Relaxed structures from a DFT study of Te on Mo's site in free-standing monolayer 2H-MoTe2

They can include metastable forms and reference structures, such as a clean host or a free molecule. Learned potentials proposed many of the starting structures, and made any amorphous part.

A slab (Mo35Te73, charge +1, net moment 1 μB), relaxed in r2SCAN+rVV10:
108
Lattice="21.2375 0 0 -10.6187 18.3922 0 0 0 20" pbc="T T F"
Te -0.091 2.368 8.078
Te -8.607 17.124 8.079
Te 7.087 2.048 8.207
Te 10.613 2.048 8.204
Te 14.142 2.041 8.215
Te 3.547 2.05 8.206
Te 17.678 2.057 8.227
Te 5.317 5.116 8.207
Te 8.85 5.11 8.204
Te 12.381 5.108 8.205
Te 15.912 5.124 8.207
Te -1.802 5.237 8.172
Te 1.788 5.181 8.198
Te -3.549 8.204 8.196
Te 0.005 8.214 8.206
Te 3.547 8.194 8.199
Te 7.081 8.169 8.204
Te 10.615 8.168 8.206
Te 14.153 8.17 8.203
Te -5.287 11.214 8.196
Te -1.76 11.245 8.202
Te 1.77 11.247 8.199
Te 5.3 11.225 8.203
Te 8.84 11.229 8.213
Te 12.392 11.217 8.207
Te -6.98 14.207 8.17
Te -3.503 14.29 8.204
Te 0.005 14.301 8.199
Te 3.523 14.297 8.22
Te 7.012 14.256 8.156
Te 10.623 14.288 8.23
Te 5.231 17.339 8.163
Te -5.239 17.35 8.199
Te -1.752 17.367 8.197
Te 1.747 17.368 8.197
Te 8.742 17.32 8.357
Mo 7.115 -0.002 10.002
Mo 10.614 0.003 10.002
Te 0.727 0.423 9.998
Mo 5.311 3.068 10.002
Mo 8.848 3.07 10.003
Mo 12.374 3.068 10.002
Mo 15.911 3.082 10.003
Mo 1.782 3.161 10.001
Mo -1.84 3.25 10.002
Mo 7.084 6.13 10.003
Mo 10.614 6.127 10.003
Mo 14.147 6.135 10.002
Mo -3.56 6.184 10.002
Mo -0.004 6.175 10.002
Mo 3.556 6.163 10.003
Mo -1.776 9.212 10.002
Mo 1.78 9.215 10.003
Mo 5.313 9.191 10.004
Mo 8.844 9.186 10.003
Mo 12.388 9.184 10.002
Mo 15.926 9.194 10.002
Mo -7.045 12.216 10.002
Mo -3.529 12.25 10.002
Mo 3.535 12.244 10.004
Mo 10.622 12.238 10.002
Mo 0.005 12.264 10.002
Mo 7.052 12.255 10.004
Mo -8.713 15.176 10.002
Mo 8.735 15.18 10.003
Mo -5.275 15.297 10.002
Mo -1.752 15.327 10.002
Mo 1.75 15.334 10.003
Mo 5.31 15.325 10.004
Mo -6.993 18.357 10.001
Mo 3.508 18.367 10.003
Mo 6.9 18.376 10.004
Te 8.74 17.317 11.652
Te 3.546 2.05 11.797
Te 7.086 2.047 11.798
Te 10.613 2.047 11.801
Te 14.142 2.041 11.79
Te 17.678 2.058 11.779
Te 5.317 5.116 11.798
Te 8.85 5.109 11.802
Te 12.381 5.109 11.8
Te 15.912 5.124 11.797
Te -1.802 5.237 11.832
Te 1.787 5.18 11.806
Te -3.55 8.204 11.809
Te 0.005 8.213 11.799
Te 3.546 8.194 11.807
Te 7.082 8.169 11.803
Te 10.616 8.167 11.8
Te 14.153 8.17 11.801
Te -5.287 11.214 11.807
Te -1.761 11.245 11.803
Te 1.769 11.246 11.807
Te 5.3 11.225 11.805
Te 8.841 11.229 11.794
Te 12.393 11.217 11.797
Te -6.98 14.207 11.833
Te -3.504 14.29 11.8
Te 0.003 14.301 11.806
Te 3.522 14.297 11.787
Te 10.625 14.288 11.774
Te -5.239 17.35 11.804
Te 5.229 17.339 11.844
Te -1.752 17.366 11.807
Te 1.746 17.368 11.808
Te -0.092 2.363 11.921
Te 7.013 14.257 11.853
Te -8.608 17.125 11.922

A slab (Mo35Te73, charge +2, net moment 2 μB), relaxed in HSE06:
108
Lattice="21.0747 0 0 -10.5374 18.2512 0 0 0 20" pbc="T T F"
Te -0.096 2.42 8.047
Te -8.484 16.955 8.042
Te 7.054 2.033 8.242
Te 3.557 2.053 8.175
Te 5.287 5.093 8.241
Te -1.804 5.222 8.187
Te 1.787 5.17 8.203
Te -3.525 8.149 8.246
Te -5.242 11.124 8.246
Te -6.916 14.078 8.187
Te -5.165 17.214 8.203
Te 10.54 2.033 8.259
Te 14.029 2.018 8.282
Te 17.522 2.02 8.295
Te 8.787 5.074 8.254
Te 12.285 5.068 8.265
Te 15.783 5.084 8.263
Te 3.528 8.142 8.25
Te 7.03 8.112 8.259
Te 10.531 8.106 8.265
Te 14.042 8.108 8.254
Te 0.01 8.159 8.253
Te 5.267 11.148 8.276
Te 8.762 11.142 8.282
Te 12.294 11.128 8.263
Te -1.738 11.164 8.254
Te 1.767 11.171 8.262
Te -3.466 14.18 8.254
Te 0.02 14.196 8.262
Te 3.519 14.199 8.312
Te 6.969 14.168 8.253
Te 10.511 14.167 8.295
Te -1.721 17.236 8.25
Te 1.75 17.239 8.276
Te 5.216 17.203 8.252
Te 8.779 17.237 8.654
Te 0.758 0.433 9.842
Mo 5.273 3.045 10.012
Mo 8.785 3.047 10.046
Mo 1.801 3.141 9.969
Mo -1.832 3.246 10.006
Mo -3.525 6.135 10.041
Mo -0.008 6.109 10.021
Mo 3.524 6.109 10.032
Mo 7.031 6.085 10.046
Mo -1.76 9.142 10.045
Mo 1.771 9.143 10.049
Mo 15.801 9.123 10.048
Mo -6.986 12.13 10.041
Mo -3.5 12.155 10.045
Mo -8.641 15.042 10.006
Mo -5.25 15.191 10.021
Mo -1.733 15.214 10.049
Mo -6.915 18.24 9.969
Mo -3.484 18.248 10.032
Mo 10.535 0.012 10.059
Mo 12.278 3.042 10.061
Mo 15.778 3.062 10.06
Mo 10.531 6.081 10.054
Mo 14.038 6.094 10.052
Mo 5.277 9.118 10.059
Mo 8.773 9.114 10.061
Mo 12.297 9.112 10.052
Mo 3.515 12.149 10.073
Mo 10.54 12.135 10.06
Mo 0.009 12.173 10.057
Mo 7 12.169 10.079
Mo 8.664 15.041 10.124
Mo 1.741 15.221 10.073
Mo 5.292 15.223 10.104
Mo 3.501 18.23 10.079
Mo 6.819 18.235 10.124
Te 3.513 2.028 11.783
Te 7.021 2.033 11.819
Te 17.549 2.081 11.832
Te -0.095 2.283 11.824
Te 1.766 5.105 11.814
Te 5.271 5.065 11.82
Te 8.778 5.069 11.844
Te 12.285 5.075 11.846
Te 15.792 5.099 11.839
Te -3.52 8.141 11.845
Te 0.007 8.132 11.823
Te 3.517 8.115 11.844
Te 10.537 8.103 11.846
Te 14.046 8.11 11.848
Te -5.246 11.132 11.845
Te 12.311 11.128 11.839
Te -1.749 11.158 11.844
Te -3.492 14.191 11.823
Te 10.577 14.159 11.832
Te -8.604 17.026 11.827
Te -5.232 17.229 11.815
Te -1.751 17.24 11.844
Te 10.525 2.038 11.853
Te 14.029 2.036 11.851
Te -1.781 5.191 11.857
Te 7.027 8.096 11.853
Te 5.259 11.126 11.866
Te 8.778 11.133 11.851
Te 1.752 11.152 11.858
Te -6.932 14.113 11.857
Te -0.003 14.193 11.858
Te 3.494 14.185 11.855
Te 8.594 17.13 11.858
Te 1.727 17.243 11.865
Te 6.954 14.127 11.957
Te 5.173 17.21 11.958

A slab (Mo35Te73, charge +2), relaxed in HSE06:
108
Lattice="21.0747 0 0 -10.5374 18.2512 0 0 0 20" pbc="T T F"
Te -0.087 2.381 8.047
Te -8.457 16.94 8.064
Te 3.557 2.042 8.175
Te 7.057 2.031 8.245
Te 17.522 2.023 8.245
Te 1.783 5.144 8.201
Te 5.288 5.085 8.242
Te 8.789 5.073 8.247
Te 15.777 5.087 8.25
Te -1.801 5.215 8.164
Te 3.523 8.129 8.235
Te 7.035 8.112 8.249
Te 14.034 8.116 8.244
Te -3.529 8.153 8.233
Te 0.007 8.154 8.242
Te -1.74 11.162 8.245
Te -6.9 14.073 8.184
Te 6.979 14.197 8.242
Te -5.154 17.207 8.224
Te -1.715 17.234 8.25
Te 5.152 17.195 8.237
Te 10.539 2.031 8.266
Te 14.016 2.013 8.26
Te 12.28 5.069 8.259
Te 10.533 8.115 8.268
Te -5.249 11.128 8.26
Te 5.267 11.147 8.27
Te 1.762 11.165 8.253
Te 8.775 11.159 8.265
Te 12.279 11.155 8.284
Te -3.459 14.177 8.26
Te 0.017 14.193 8.265
Te 3.505 14.191 8.292
Te 1.743 17.238 8.279
Te 10.505 14.231 8.363
Te 8.682 17.233 8.503
Te 0.705 0.363 9.851
Mo 5.271 3.035 10.013
Mo 15.771 3.043 10.027
Mo 1.795 3.105 9.965
Mo 8.784 3.055 10.047
Mo -1.831 3.235 9.979
Mo -3.52 6.134 10.018
Mo -0.015 6.1 10.005
Mo 3.519 6.102 10.025
Mo 7.037 6.086 10.039
Mo 10.527 6.081 10.05
Mo 14.031 6.103 10.041
Mo -1.764 9.143 10.035
Mo 1.773 9.135 10.037
Mo 5.274 9.105 10.043
Mo 15.793 9.113 10.044
Mo -3.489 12.15 10.049
Mo -8.584 15.038 10.037
Mo -5.246 15.171 10.035
Mo -6.912 18.245 9.979
Mo -3.464 18.248 10.039
Mo 6.825 18.224 10.033
Mo 10.532 0.007 10.066
Mo 12.287 3.043 10.056
Mo 8.767 9.134 10.054
Mo 12.303 9.123 10.054
Mo 10.513 12.149 10.081
Mo -6.992 12.156 10.055
Mo 0.005 12.162 10.053
Mo 3.506 12.153 10.061
Mo 7.018 12.172 10.06
Mo -1.731 15.217 10.055
Mo 1.746 15.213 10.07
Mo 5.271 15.201 10.09
Mo 3.493 18.246 10.076
Mo 8.6 15.103 10.175
Te 3.509 2.028 11.789
Te 7.025 2.036 11.822
Te 10.53 2.043 11.849
Te 17.553 2.051 11.777
Te -0.127 2.253 11.798
Te 1.754 5.087 11.798
Te 5.27 5.065 11.811
Te 8.779 5.074 11.845
Te 12.288 5.078 11.84
Te 15.795 5.083 11.807
Te -1.789 5.18 11.832
Te -3.519 8.131 11.832
Te 0.005 8.121 11.808
Te 3.515 8.108 11.834
Te 7.024 8.099 11.842
Te 10.533 8.11 11.837
Te 14.045 8.107 11.85
Te -5.244 11.124 11.841
Te -1.744 11.146 11.846
Te 1.754 11.143 11.848
Te 5.259 11.121 11.84
Te 12.301 11.141 11.844
Te -3.476 14.182 11.832
Te 10.566 14.207 11.84
Te -8.549 17.027 11.848
Te -5.213 17.228 11.815
Te 14.041 2.042 11.853
Te 8.762 11.139 11.861
Te -6.905 14.103 11.901
Te 0.002 14.185 11.854
Te 3.487 14.178 11.857
Te 8.573 17.126 11.896
Te -1.742 17.237 11.858
Te 1.738 17.24 11.864
Te 5.222 17.21 11.924
Te 6.917 14.093 11.953

A slab (Mo35Te73, charge +2, net moment 4 μB), relaxed in HSE06:
108
Lattice="21.0747 0 0 -10.5374 18.2512 0 0 0 20" pbc="T T F"
Te -0.08 2.351 8.094
Te -1.779 5.18 8.141
Te -6.94 14.119 8.14
Te 6.949 14.144 8.141
Te -8.543 17.006 8.099
Te 5.188 17.197 8.141
Te 3.536 2.041 8.197
Te 7.041 2.035 8.209
Te 10.536 2.034 8.197
Te 14.038 2.022 8.218
Te 17.542 2.03 8.226
Te 1.783 5.134 8.193
Te 5.283 5.08 8.208
Te 8.789 5.074 8.203
Te 12.293 5.07 8.207
Te 15.796 5.086 8.2
Te -3.521 8.129 8.206
Te 0.007 8.136 8.213
Te 3.523 8.129 8.198
Te 7.03 8.107 8.197
Te 10.538 8.109 8.207
Te 14.046 8.109 8.196
Te -5.258 11.136 8.206
Te 5.256 11.135 8.199
Te 8.77 11.145 8.218
Te 12.303 11.135 8.2
Te -1.753 11.156 8.198
Te 1.751 11.156 8.198
Te -3.488 14.19 8.214
Te -0.001 14.189 8.198
Te 3.495 14.185 8.224
Te 10.528 14.175 8.226
Te -5.2 17.227 8.193
Te -1.736 17.238 8.198
Te 1.735 17.235 8.2
Te 8.653 17.162 8.349
Mo 10.535 0.012 9.996
Te 0.73 0.424 10.005
Mo 5.277 3.046 9.997
Mo 8.792 3.047 9.996
Mo 12.281 3.038 9.996
Mo 1.802 3.138 9.999
Mo 15.794 3.071 9.995
Mo -1.845 3.247 9.997
Mo -3.511 6.099 9.995
Mo -0.009 6.094 9.996
Mo 3.527 6.114 9.997
Mo 7.035 6.089 9.996
Mo 10.54 6.084 9.996
Mo 14.053 6.094 9.995
Mo -1.758 9.138 9.996
Mo 1.77 9.137 9.996
Mo 5.279 9.117 9.996
Mo 8.772 9.115 9.995
Mo 12.305 9.121 9.995
Mo 15.795 9.119 9.995
Mo 3.505 12.143 9.995
Mo 10.557 12.14 9.995
Mo -7.01 12.16 9.995
Mo -3.503 12.16 9.996
Mo -0.002 12.166 9.996
Mo 6.987 12.174 9.995
Mo -8.647 15.027 9.997
Mo 8.653 15.033 9.994
Mo -5.265 15.196 9.997
Mo -1.739 15.215 9.996
Mo 1.732 15.215 9.995
Mo 5.282 15.216 9.994
Mo -6.919 18.242 9.999
Mo -3.48 18.248 9.997
Mo 3.5 18.214 9.995
Mo 6.809 18.229 9.994
Te 8.654 17.163 11.638
Te 3.537 2.042 11.8
Te 7.042 2.035 11.785
Te 10.537 2.034 11.795
Te 14.039 2.022 11.773
Te 17.542 2.029 11.765
Te 1.783 5.136 11.801
Te 5.284 5.081 11.785
Te 8.79 5.074 11.789
Te 12.293 5.071 11.784
Te 15.796 5.085 11.791
Te -3.521 8.129 11.785
Te 0.007 8.137 11.778
Te 3.524 8.13 11.794
Te 7.03 8.107 11.794
Te 10.539 8.11 11.784
Te 14.046 8.109 11.795
Te -5.258 11.136 11.785
Te 5.257 11.136 11.791
Te 8.77 11.145 11.773
Te 12.303 11.136 11.791
Te -1.753 11.155 11.793
Te 1.751 11.156 11.793
Te 6.95 14.145 11.848
Te -3.487 14.189 11.778
Te 0 14.189 11.794
Te 3.496 14.186 11.766
Te 10.527 14.175 11.764
Te -5.199 17.227 11.802
Te -1.735 17.238 11.795
Te 1.735 17.235 11.792
Te 5.189 17.197 11.848
Te -0.082 2.359 11.906
Te -1.78 5.181 11.851
Te -6.94 14.118 11.853
Te -8.537 17.001 11.902

A slab (Mo35Te73, charge +2), relaxed in HSE06:
108
Lattice="21.0747 0 0 -10.5374 18.2512 0 0 0 20" pbc="T T F"
Te -0.09 2.37 8.104
Te 6.955 14.138 8.148
Te -8.532 16.989 8.106
Te 5.184 17.205 8.148
Te 3.533 2.04 8.196
Te 7.039 2.035 8.215
Te 10.533 2.036 8.208
Te 14.031 2.027 8.212
Te 17.549 2.05 8.242
Te 1.779 5.14 8.205
Te 5.282 5.078 8.215
Te 8.785 5.072 8.205
Te 12.287 5.071 8.213
Te 15.79 5.088 8.216
Te -1.79 5.217 8.163
Te -3.522 8.147 8.204
Te 3.523 8.13 8.202
Te 7.03 8.104 8.208
Te 10.536 8.105 8.213
Te 14.045 8.109 8.202
Te 0.009 8.151 8.215
Te -5.243 11.128 8.204
Te 5.262 11.135 8.209
Te 8.771 11.137 8.212
Te 12.301 11.13 8.216
Te -1.743 11.162 8.205
Te 1.76 11.162 8.205
Te -6.915 14.093 8.163
Te -3.474 14.184 8.215
Te 0.008 14.195 8.205
Te 3.502 14.19 8.227
Te 10.55 14.172 8.242
Te -5.197 17.222 8.205
Te -1.735 17.237 8.202
Te 1.737 17.241 8.209
Te 8.664 17.169 8.371
Mo 7.062 -0.001 10.003
Mo 10.531 0.01 10.002
Te 0.717 0.415 9.999
Mo 5.269 3.042 10.003
Mo 12.285 3.039 10.002
Mo 1.798 3.128 10.002
Mo 8.786 3.052 10.003
Mo 15.774 3.055 10.002
Mo -1.816 3.26 10.001
Mo -3.52 6.134 10.002
Mo -0.012 6.118 10.002
Mo 3.53 6.117 10.003
Mo 7.036 6.083 10.003
Mo 10.531 6.08 10.002
Mo 14.041 6.097 10.002
Mo -1.759 9.147 10.002
Mo 1.773 9.142 10.002
Mo 5.275 9.115 10.002
Mo 8.774 9.119 10.002
Mo 12.301 9.111 10.002
Mo 15.797 9.121 10.002
Mo -6.985 12.136 10.002
Mo 10.532 12.133 10.002
Mo -3.496 12.155 10.002
Mo 0.007 12.172 10.002
Mo 3.513 12.151 10.002
Mo 7.004 12.163 10.002
Mo -8.623 15.049 10.001
Mo 8.647 15.048 10.002
Mo -5.245 15.182 10.002
Mo -1.733 15.216 10.002
Mo 1.743 15.218 10.002
Mo 5.281 15.217 10.002
Mo -6.93 18.245 10.002
Mo 3.498 18.236 10.002
Mo 6.819 18.215 10.002
Te 8.663 17.169 11.635
Te 3.532 2.039 11.808
Te 7.039 2.035 11.791
Te 10.534 2.036 11.797
Te 14.031 2.027 11.792
Te 17.549 2.051 11.761
Te 1.779 5.139 11.799
Te 5.281 5.078 11.791
Te 8.786 5.072 11.8
Te 12.288 5.071 11.791
Te 15.79 5.087 11.787
Te -1.79 5.216 11.841
Te -3.522 8.147 11.8
Te 3.523 8.13 11.803
Te 7.03 8.104 11.797
Te 10.536 8.106 11.791
Te 14.045 8.109 11.802
Te 0.009 8.151 11.789
Te -5.243 11.128 11.8
Te 5.262 11.135 11.796
Te 8.771 11.138 11.792
Te 12.301 11.131 11.787
Te -1.743 11.162 11.8
Te 1.76 11.162 11.799
Te -6.916 14.093 11.841
Te -3.474 14.184 11.789
Te 0.009 14.195 11.799
Te 3.502 14.19 11.778
Te 10.55 14.172 11.761
Te -5.198 17.222 11.799
Te -1.735 17.237 11.803
Te 1.737 17.241 11.796
Te -0.091 2.366 11.896
Te 6.955 14.138 11.856
Te -8.534 16.99 11.896
Te 5.184 17.205 11.856

A slab (Mo35Te73, charge +1, net moment 3 μB), relaxed in HSE06:
108
Lattice="21.0747 0 0 -10.5374 18.2512 0 0 0 20" pbc="T T F"
Te -0.077 2.331 8.069
Te -8.552 17.015 8.066
Te 3.525 2.034 8.207
Te 7.035 2.031 8.213
Te 10.532 2.032 8.208
Te 14.036 2.023 8.22
Te 17.549 2.035 8.243
Te 1.772 5.133 8.212
Te 5.277 5.076 8.213
Te 8.784 5.071 8.207
Te 12.288 5.069 8.212
Te 15.792 5.085 8.209
Te -1.784 5.191 8.168
Te -3.52 8.139 8.204
Te 0.005 8.147 8.208
Te 3.518 8.13 8.201
Te 7.026 8.104 8.208
Te 10.534 8.107 8.212
Te 14.045 8.109 8.208
Te -5.248 11.133 8.204
Te 5.258 11.136 8.206
Te 8.77 11.144 8.22
Te 12.3 11.134 8.209
Te -1.748 11.158 8.206
Te 1.754 11.158 8.204
Te -6.933 14.11 8.168
Te 6.95 14.146 8.15
Te -3.478 14.182 8.209
Te 0.003 14.191 8.204
Te 3.495 14.185 8.225
Te 10.536 14.181 8.243
Te -5.203 17.219 8.212
Te -1.736 17.232 8.201
Te 1.736 17.236 8.206
Te 5.19 17.197 8.15
Te 8.655 17.165 8.341
Mo 10.533 0.005 10
Te 0.699 0.397 9.998
Mo 5.269 3.041 10
Mo 8.783 3.049 10
Mo 12.28 3.039 10
Mo 1.777 3.116 9.999
Mo 15.785 3.063 10
Mo -1.808 3.233 9.999
Mo -3.529 6.126 9.999
Mo -0.012 6.126 9.999
Mo 3.53 6.12 10
Mo 7.032 6.081 10
Mo 10.533 6.081 10
Mo 14.043 6.089 10
Mo -1.757 9.141 10
Mo 1.766 9.14 10
Mo 5.27 9.118 10
Mo 8.772 9.116 10
Mo 12.295 9.117 10
Mo 15.804 9.124 10
Mo -6.996 12.132 10
Mo 3.508 12.147 10
Mo 10.546 12.139 10
Mo -3.499 12.158 10
Mo 0.004 12.169 10
Mo 6.991 12.167 10
Mo 8.647 15.049 9.999
Mo -8.639 15.069 10
Mo -5.237 15.178 10
Mo -1.738 15.21 10
Mo 1.737 15.215 10
Mo 5.273 15.211 10
Mo -6.947 18.23 10
Mo -3.471 18.248 10
Mo 3.496 18.222 10
Mo 6.818 18.217 10
Te 8.656 17.165 11.657
Te 3.524 2.033 11.793
Te 7.035 2.031 11.788
Te 10.532 2.032 11.793
Te 14.036 2.023 11.78
Te 17.55 2.034 11.757
Te 1.772 5.132 11.787
Te 5.276 5.076 11.787
Te 8.784 5.071 11.794
Te 12.288 5.069 11.788
Te 15.792 5.085 11.791
Te -1.784 5.19 11.83
Te -3.52 8.138 11.795
Te 0.005 8.147 11.791
Te 3.518 8.13 11.798
Te 7.026 8.104 11.792
Te 10.534 8.107 11.788
Te 14.045 8.109 11.791
Te -5.249 11.133 11.795
Te 5.258 11.136 11.794
Te 8.77 11.144 11.78
Te 12.301 11.134 11.791
Te -1.748 11.158 11.794
Te 1.754 11.157 11.795
Te -6.933 14.11 11.831
Te 6.951 14.147 11.849
Te -3.478 14.182 11.791
Te 0.003 14.191 11.796
Te 3.496 14.185 11.774
Te 10.536 14.182 11.755
Te -5.204 17.219 11.788
Te -1.736 17.232 11.799
Te 1.737 17.236 11.794
Te 5.19 17.197 11.849
Te -0.078 2.331 11.93
Te -8.552 17.014 11.934

A slab (Mo35Te73, charge +1, net moment 1 μB), relaxed in HSE06:
108
Lattice="21.0747 0 0 -10.5374 18.2512 0 0 0 20" pbc="T T F"
Te -0.076 2.332 8.065
Te 6.945 14.141 8.145
Te -8.551 17.015 8.067
Te 5.185 17.196 8.148
Te 3.527 2.034 8.206
Te 7.037 2.031 8.214
Te 10.533 2.033 8.209
Te 14.038 2.025 8.22
Te 17.554 2.035 8.246
Te 1.773 5.132 8.215
Te 5.278 5.076 8.214
Te 8.786 5.072 8.208
Te 12.29 5.07 8.213
Te 15.794 5.086 8.209
Te -1.782 5.194 8.165
Te -3.518 8.139 8.206
Te 0.008 8.148 8.209
Te 3.519 8.129 8.201
Te 7.028 8.104 8.208
Te 10.536 8.109 8.214
Te 14.047 8.11 8.209
Te -5.246 11.133 8.207
Te 5.258 11.133 8.206
Te 8.773 11.145 8.22
Te 12.303 11.136 8.209
Te -1.746 11.158 8.207
Te 1.755 11.157 8.205
Te -6.924 14.108 8.16
Te -3.474 14.182 8.209
Te 0.005 14.19 8.205
Te 3.494 14.184 8.226
Te -5.202 17.218 8.215
Te -1.735 17.232 8.202
Te 1.735 17.237 8.206
Te 10.538 14.189 8.252
Te 8.644 17.158 8.339
Mo 10.533 0.005 10.001
Te 0.695 0.396 9.998
Mo 5.27 3.04 10.001
Mo 8.785 3.049 10.001
Mo 12.282 3.039 10.001
Mo 1.779 3.111 10
Mo 15.785 3.065 10
Mo -1.798 3.244 10
Mo -3.526 6.124 10
Mo -0.013 6.127 10
Mo 3.531 6.12 10.001
Mo 7.034 6.082 10.001
Mo 10.535 6.082 10.001
Mo 14.046 6.09 10.001
Mo -1.755 9.141 10.001
Mo 1.768 9.14 10.001
Mo 5.272 9.116 10.001
Mo 8.772 9.117 10.001
Mo 12.298 9.12 10.001
Mo 15.805 9.123 10.001
Mo -6.995 12.136 10.001
Mo 3.509 12.146 10
Mo 10.549 12.136 10
Mo -3.495 12.158 10.001
Mo 0.006 12.169 10.001
Mo 6.992 12.167 10
Mo 8.631 15.047 9.999
Mo -8.613 15.065 10
Mo -5.234 15.174 10.001
Mo -1.735 15.211 10.001
Mo 1.737 15.215 10.001
Mo 5.272 15.209 9.999
Mo -6.948 18.233 10
Mo -3.468 18.247 10.001
Mo 3.496 18.223 10
Mo 6.812 18.213 9.998
Te 10.537 14.19 11.748
Te 8.649 17.16 11.654
Te 3.526 2.033 11.795
Te 7.037 2.031 11.789
Te 10.534 2.033 11.794
Te 14.038 2.024 11.781
Te 17.555 2.034 11.753
Te 1.773 5.131 11.786
Te 5.278 5.076 11.788
Te 8.786 5.072 11.795
Te 12.29 5.07 11.789
Te 15.794 5.086 11.792
Te -1.782 5.193 11.836
Te -3.518 8.138 11.795
Te 0.008 8.147 11.793
Te 3.519 8.129 11.8
Te 7.028 8.104 11.794
Te 10.536 8.109 11.788
Te 14.047 8.11 11.793
Te -5.247 11.133 11.794
Te 5.259 11.134 11.794
Te 8.773 11.146 11.781
Te 12.303 11.137 11.793
Te -1.745 11.157 11.795
Te 1.756 11.157 11.797
Te -6.925 14.108 11.841
Te -3.474 14.182 11.793
Te 0.005 14.19 11.797
Te 3.495 14.184 11.774
Te -5.204 17.218 11.786
Te -1.735 17.232 11.801
Te 1.736 17.237 11.795
Te -0.076 2.331 11.935
Te 6.946 14.141 11.853
Te -8.552 17.016 11.934
Te 5.186 17.196 11.85

A slab (Mo35Te73, net moment 2 μB), relaxed in HSE06:
108
Lattice="21.0747 0 0 -10.5374 18.2512 0 0 0 20" pbc="T T F"
Te -0.059 2.311 8.073
Te -8.563 17.043 8.073
Te 3.517 2.029 8.206
Te 7.033 2.031 8.213
Te 10.537 2.031 8.21
Te 14.047 2.022 8.212
Te 1.768 5.125 8.215
Te 5.275 5.075 8.212
Te 8.786 5.073 8.204
Te 12.293 5.069 8.21
Te 15.802 5.075 8.208
Te -1.779 5.187 8.158
Te -3.52 8.136 8.203
Te 0.004 8.147 8.204
Te 3.515 8.127 8.197
Te 7.027 8.111 8.209
Te 10.537 8.113 8.21
Te 14.046 8.11 8.205
Te -5.252 11.135 8.203
Te 5.251 11.137 8.201
Te 12.296 11.149 8.209
Te -1.752 11.156 8.2
Te 1.75 11.156 8.203
Te 8.774 11.155 8.212
Te -6.934 14.117 8.157
Te 6.953 14.145 8.17
Te -3.48 14.182 8.205
Te -0.001 14.189 8.203
Te 3.487 14.181 8.212
Te 8.627 17.149 8.198
Te -5.213 17.219 8.214
Te -1.74 17.233 8.198
Te 1.734 17.23 8.201
Te 5.189 17.201 8.17
Te 17.576 2.004 8.253
Te 10.523 14.223 8.256
Te 0.579 0.332 10.005
Mo 5.266 3.04 9.997
Mo 12.291 3.04 9.996
Mo 1.779 3.106 9.998
Mo 8.784 3.05 9.997
Mo 15.796 3.053 9.995
Mo -1.787 3.244 9.996
Mo -3.522 6.122 9.995
Mo -0.018 6.129 9.996
Mo 3.528 6.12 9.996
Mo 7.033 6.082 9.996
Mo 10.536 6.083 9.996
Mo 14.049 6.089 9.996
Mo -1.758 9.143 9.995
Mo 1.764 9.137 9.996
Mo 5.263 9.12 9.996
Mo 8.778 9.126 9.996
Mo 12.297 9.124 9.996
Mo 15.803 9.124 9.995
Mo -6.997 12.142 9.996
Mo 6.988 12.147 9.995
Mo -3.498 12.157 9.996
Mo -0.004 12.165 9.996
Mo 3.5 12.152 9.996
Mo 10.541 12.154 9.996
Mo -8.616 15.081 9.997
Mo 8.638 15.121 9.996
Mo -5.238 15.173 9.997
Mo -1.742 15.211 9.996
Mo 1.736 15.206 9.996
Mo 5.241 15.193 9.995
Mo -6.954 18.237 9.999
Mo -3.473 18.247 9.997
Mo -0.007 18.249 9.996
Mo 3.476 18.231 9.996
Mo 6.877 18.177 9.994
Te 17.576 2.004 11.738
Te 10.522 14.222 11.737
Te 3.517 2.03 11.79
Te 7.033 2.031 11.782
Te 10.538 2.031 11.783
Te 14.047 2.022 11.78
Te 1.767 5.127 11.778
Te 5.275 5.076 11.782
Te 8.786 5.073 11.788
Te 12.294 5.07 11.782
Te 15.802 5.075 11.783
Te -1.78 5.187 11.833
Te -3.52 8.136 11.787
Te 0.003 8.147 11.787
Te 3.515 8.128 11.795
Te 7.027 8.111 11.783
Te 10.537 8.113 11.781
Te 14.046 8.11 11.786
Te -5.252 11.135 11.788
Te 5.251 11.138 11.79
Te 12.296 11.149 11.783
Te -1.752 11.156 11.791
Te 1.75 11.156 11.788
Te 8.774 11.155 11.78
Te -6.934 14.116 11.836
Te 6.953 14.145 11.821
Te -3.479 14.181 11.787
Te -0.001 14.189 11.789
Te 3.487 14.181 11.78
Te -5.211 17.219 11.78
Te -1.74 17.232 11.795
Te 1.734 17.23 11.791
Te 5.19 17.201 11.82
Te 8.63 17.151 11.789
Te -0.061 2.317 11.926
Te -8.558 17.038 11.927
